Relaxed structures from a DFT study of gaseous Mo(NtBu)2Me2; name: bis(tert-butylimido)dimethylmolybdenum

They can include metastable forms and fragments. An ion may have rearranged or come apart. Learned potentials proposed many of the starting structures.

The neutral form of Mo(NtBu)2Me2 (10 C, 24 H, 1 Mo and 2 N atoms, singlet), relaxed in ωB97X-D3(BJ):
37
pbc="F F F"
Mo -0.313 -1.505 0.139
C 0.778 1.618 1.888
C 1.651 0.377 1.663
C 2.781 0.679 0.67
C 2.23 -0.112 2.998
N 0.836 -0.69 1.124
H 0.366 1.978 0.934
H 1.368 2.431 2.341
H -0.062 1.378 2.558
H 3.391 -0.222 0.501
H 2.368 0.999 -0.298
H 3.435 1.478 1.055
H 2.871 0.662 3.449
H 1.419 -0.351 3.703
H 2.833 -1.02 2.844
C -2.311 1.595 -0.882
C -1.422 0.706 -1.762
C -2.19 0.258 -3.014
C -0.14 1.446 -2.164
N -1.075 -0.483 -1.014
H -2.611 2.505 -1.426
H -3.22 1.05 -0.584
H -1.775 1.892 0.031
H -2.49 1.129 -3.618
H -3.095 -0.3 -2.728
H -1.561 -0.4 -3.634
H -0.379 2.331 -2.775
H 0.517 0.783 -2.748
H 0.41 1.778 -1.272
C -1.839 -2.209 1.433
H -1.392 -2.88 2.187
H -2.582 -2.769 0.838
H -2.367 -1.402 1.965
C 0.753 -2.975 -0.957
H 1.541 -2.554 -1.601
H 1.23 -3.672 -0.246
H 0.047 -3.53 -1.598

The cation of Mo(NtBu)2Me2 (10 C, 24 H, 1 Mo and 2 N atoms, charge +1, doublet), relaxed in ωB97X-D3(BJ):
37
pbc="F F F"
Mo -0.229 -1.441 0.173
C 2.842 1.016 0.32
C 1.947 0.486 1.448
C 2.753 -0.385 2.434
C 1.218 1.618 2.185
N 0.957 -0.383 0.871
H 3.336 0.189 -0.21
H 3.616 1.673 0.744
H 2.252 1.6 -0.403
H 2.104 -0.788 3.225
H 3.249 -1.216 1.91
H 3.527 0.241 2.903
H 1.957 2.285 2.652
H 0.612 2.212 1.483
H 0.562 1.216 2.971
C -1.414 0.456 -3.098
C -1.793 0.657 -1.627
C -1.3 2.021 -1.101
C -3.303 0.496 -1.395
N -1.111 -0.327 -0.829
H -1.915 1.215 -3.716
H -0.327 0.553 -3.239
H -1.73 -0.538 -3.45
H -1.788 2.817 -1.682
H -0.211 2.117 -1.225
H -1.559 2.15 -0.04
H -3.842 1.261 -1.973
H -3.553 0.62 -0.331
H -3.647 -0.494 -1.73
C -1.481 -2.151 1.673
H -0.865 -2.809 2.315
H -2.257 -2.762 1.174
H -1.974 -1.398 2.304
C 0.727 -2.836 -1.036
H 1.377 -2.439 -1.829
H 1.33 -3.481 -0.368
H -0.069 -3.449 -1.502

The anion of Mo(NtBu)2Me2 (10 C, 24 H, 1 Mo and 2 N atoms, charge -1, doublet), relaxed in ωB97X-D3(BJ):
37
pbc="F F F"
Mo 0.163 -1.17 0.148
C -3.563 -0.073 -0.887
C -2.186 0.138 -1.544
C -2.234 -0.345 -3.005
C -1.825 1.634 -1.51
N -1.208 -0.626 -0.831
H -4.356 0.489 -1.413
H -3.819 -1.144 -0.894
H -3.528 0.259 0.163
H -2.982 0.214 -3.596
H -2.484 -1.418 -3.036
H -1.244 -0.217 -3.472
H -0.834 1.787 -1.966
H -2.566 2.249 -2.052
H -1.769 1.98 -0.466
C 1.251 2.357 1.047
C 2.026 1.074 1.398
C 2.189 0.975 2.926
C 3.414 1.116 0.734
N 1.319 -0.079 0.928
H 1.114 2.422 -0.044
H 0.25 2.323 1.506
H 1.775 3.264 1.398
H 1.197 0.922 3.403
H 2.736 0.054 3.184
H 2.736 1.843 3.336
H 3.967 0.192 0.967
H 3.301 1.174 -0.36
H 4.006 1.984 1.079
C 1.242 -2.735 -0.92
H 0.534 -3.518 -1.252
H 1.974 -3.215 -0.245
H 1.789 -2.375 -1.811
C -0.512 -2.667 1.582
H -1.075 -3.462 1.058
H -1.162 -2.263 2.38
H 0.361 -3.143 2.066
